Relaxed structures: Fm-3m LiF(100) on I4/mmm PbF4(001)

5 cells of LiF(100) on 2 of PbF4(001), with [031] along [110]; the film is strained by −3.5% and −3.5% in the plane and +2.8% along its normal. The learned potential PET-MAD placed the film on the substrate, for up to three pairs of terminations. DFT then relaxed up to 6 Å on each side of the interface, with the rest of the substrate held and the rest of the film rigid, and the same atoms of each slab alone.

The interface (85 F, 45 Li and 10 Pb atoms), relaxed in r2SCAN+rVV10:
140
Lattice="4.2807 4.2807 0 -4.2807 4.2807 0 0 0 51.84" pbc="T T F"
F -0.01 4.284 6.798
F 4.27 4.284 6.798
F -0.007 2.141 8.713
F -2.145 4.276 8.713
F 2.136 4.276 8.713
F -0.007 6.421 8.713
Pb -0.004 4.282 8.754
Pb 4.277 4.282 8.754
F 0.001 0.005 10.725
F 0.001 4.285 10.725
F -2.139 2.143 10.776
F 2.142 2.143 10.776
Pb -2.14 2.14 12.749
F 0 2.14 12.749
Pb 2.14 2.14 12.749
F -2.14 4.281 12.749
F 2.14 4.281 12.749
F 0 6.421 12.749
F 0 0 14.613
F 0 4.281 14.613
F -2.14 2.14 14.73
F 2.14 2.14 14.73
Pb 0 0 16.594
F 0 2.14 16.594
F -2.14 4.281 16.594
Pb 0 4.281 16.594
F 2.14 4.281 16.594
F 0 6.421 16.594
F -2.14 2.14 18.459
F 2.14 2.14 18.459
F 0 0 18.576
F 0 4.281 18.576
Pb -2.14 2.14 20.44
F 0 2.14 20.44
Pb 2.14 2.14 20.44
F -2.14 4.281 20.44
F 2.14 4.281 20.44
F 0 6.421 20.44
F 2.147 2.151 22.417
F -0.062 4.246 22.361
F -4.202 4.342 22.36
F 2.139 6.42 22.418
Pb 0.012 0.02 24.33
Pb 0.016 4.303 24.329
F 2.154 4.294 24.281
F 0.011 6.442 24.318
F 0.01 2.162 24.463
F -2.126 4.296 24.505
F 4.187 4.232 26.287
F 0.127 4.382 26.286
F 1.685 3.073 28.602
Li 3.402 3.938 28.619
Li 0.824 4.784 28.615
F 2.54 5.649 28.594
F -0.028 6.501 28.616
Li -0.028 2.222 28.694
Li -2.603 3.076 28.703
F -0.897 3.928 28.677
F -3.442 4.797 28.68
Li -1.735 5.647 28.71
F -0.029 2.221 30.694
F -2.597 3.071 30.697
Li 1.685 3.086 30.673
Li -0.881 3.936 30.689
F 3.393 3.933 30.684
Li -3.457 4.788 30.69
F 0.831 4.791 30.684
Li 2.539 5.638 30.672
F -1.74 5.652 30.698
Li -0.028 6.502 30.677
Li -0.029 2.222 32.728
Li -2.596 3.076 32.729
F 1.683 3.079 32.731
F -0.885 3.935 32.731
Li 3.395 3.933 32.727
F -3.453 4.789 32.731
Li 0.829 4.791 32.727
Li -1.741 5.649 32.729
F 2.54 5.645 32.731
F -0.029 6.503 32.732
F -0.029 2.222 34.769
F -2.597 3.078 34.769
Li 1.684 3.078 34.769
Li -0.885 3.934 34.769
F 3.396 3.934 34.769
Li -3.453 4.79 34.769
F 0.827 4.79 34.769
F -1.741 5.646 34.769
Li 2.54 5.646 34.769
Li -0.029 6.502 34.769
Li -0.029 2.222 36.807
Li -2.597 3.078 36.807
F 1.684 3.078 36.807
F -0.885 3.934 36.807
Li 3.396 3.934 36.807
F -3.453 4.79 36.807
Li 0.827 4.79 36.807
Li -1.741 5.646 36.807
F 2.54 5.646 36.807
F -0.029 6.502 36.807
F -0.029 2.222 38.844
F -2.597 3.078 38.844
Li 1.684 3.078 38.844
Li -0.885 3.934 38.844
F 3.396 3.934 38.844
Li -3.453 4.79 38.844
F 0.827 4.79 38.844
F -1.741 5.646 38.844
Li 2.54 5.646 38.844
Li -0.029 6.502 38.844
Li -0.029 2.222 40.882
Li -2.597 3.078 40.882
F 1.684 3.078 40.882
F -0.885 3.934 40.882
Li 3.396 3.934 40.882
F -3.453 4.79 40.882
Li 0.827 4.79 40.882
Li -1.741 5.646 40.882
F 2.54 5.646 40.882
F -0.029 6.502 40.882
F -0.026 2.222 42.929
F -2.594 3.078 42.929
Li 1.686 3.078 42.933
Li -0.882 3.934 42.933
F 3.399 3.934 42.929
Li -3.45 4.79 42.933
F 0.83 4.79 42.929
F -1.738 5.647 42.929
Li 2.542 5.647 42.933
Li -0.026 6.503 42.933
Li -0.026 2.22 44.92
Li -2.595 3.076 44.92
Li 3.398 3.932 44.92
Li 0.83 4.789 44.92
Li -1.739 5.645 44.92
F 1.687 3.079 45.002
F -0.881 3.935 45.002
F -3.449 4.791 45.002
F 2.544 5.647 45.002
F -0.025 6.503 45.002

The strained slab of Fm-3m LiF(100) alone (45 F and 45 Li atoms), relaxed in r2SCAN+rVV10:
90
Lattice="4.2807 4.2807 0 -4.2807 4.2807 0 0 0 30.24" pbc="T T F"
F 1.684 3.082 6.943
F -0.884 3.937 6.944
F -3.453 4.794 6.944
F 2.54 5.65 6.944
F -0.028 6.506 6.943
Li -0.028 2.225 7.001
Li -2.597 3.08 7.003
Li 3.396 3.936 7.001
Li 0.827 4.793 7.002
Li -1.741 5.649 7.003
F -0.029 2.225 9.004
F -2.597 3.081 9.003
Li 1.683 3.082 8.992
Li -0.886 3.938 8.991
F 3.396 3.938 9.003
Li -3.454 4.793 8.991
F 0.827 4.794 9.003
F -1.741 5.65 9.003
Li 2.539 5.649 8.991
Li -0.029 6.506 8.994
Li -0.03 2.224 11.039
Li -2.598 3.082 11.043
F 1.682 3.081 11.043
F -0.886 3.938 11.043
Li 3.393 3.938 11.044
F -3.454 4.794 11.043
Li 0.825 4.793 11.046
Li -1.743 5.65 11.044
F 2.538 5.65 11.043
F -0.03 6.506 11.043
F -0.031 2.225 13.082
F -2.599 3.082 13.082
Li 1.681 3.082 13.082
Li -0.887 3.938 13.082
F 3.394 3.938 13.082
Li -3.455 4.794 13.082
F 0.825 4.794 13.082
F -1.743 5.65 13.082
Li 2.538 5.65 13.082
Li -0.031 6.506 13.082
Li -0.031 2.225 15.12
Li -2.599 3.082 15.12
F 1.681 3.082 15.12
F -0.887 3.938 15.12
Li 3.394 3.938 15.12
F -3.455 4.794 15.12
Li 0.825 4.794 15.12
Li -1.743 5.65 15.12
F 2.538 5.65 15.12
F -0.031 6.506 15.12
F -0.031 2.225 17.158
F -2.599 3.082 17.158
Li 1.681 3.082 17.158
Li -0.887 3.938 17.158
F 3.394 3.938 17.158
Li -3.455 4.794 17.158
F 0.825 4.794 17.158
F -1.743 5.65 17.158
Li 2.538 5.65 17.158
Li -0.031 6.506 17.158
Li -0.031 2.225 19.195
Li -2.599 3.082 19.195
F 1.681 3.082 19.195
F -0.887 3.938 19.195
Li 3.394 3.938 19.195
F -3.455 4.794 19.195
Li 0.825 4.794 19.195
Li -1.743 5.65 19.195
F 2.538 5.65 19.195
F -0.031 6.506 19.195
F -0.028 2.226 21.242
F -2.596 3.082 21.242
Li 1.684 3.082 21.246
Li -0.884 3.938 21.246
F 3.396 3.938 21.242
Li -3.453 4.794 21.246
F 0.828 4.794 21.242
F -1.74 5.65 21.242
Li 2.54 5.65 21.246
Li -0.028 6.506 21.246
Li -0.028 2.224 23.233
Li -2.597 3.08 23.233
Li 3.396 3.936 23.233
Li 0.828 4.792 23.233
Li -1.741 5.648 23.233
F 1.685 3.082 23.315
F -0.883 3.938 23.315
F -3.452 4.795 23.315
F 2.541 5.651 23.315
F -0.027 6.507 23.315
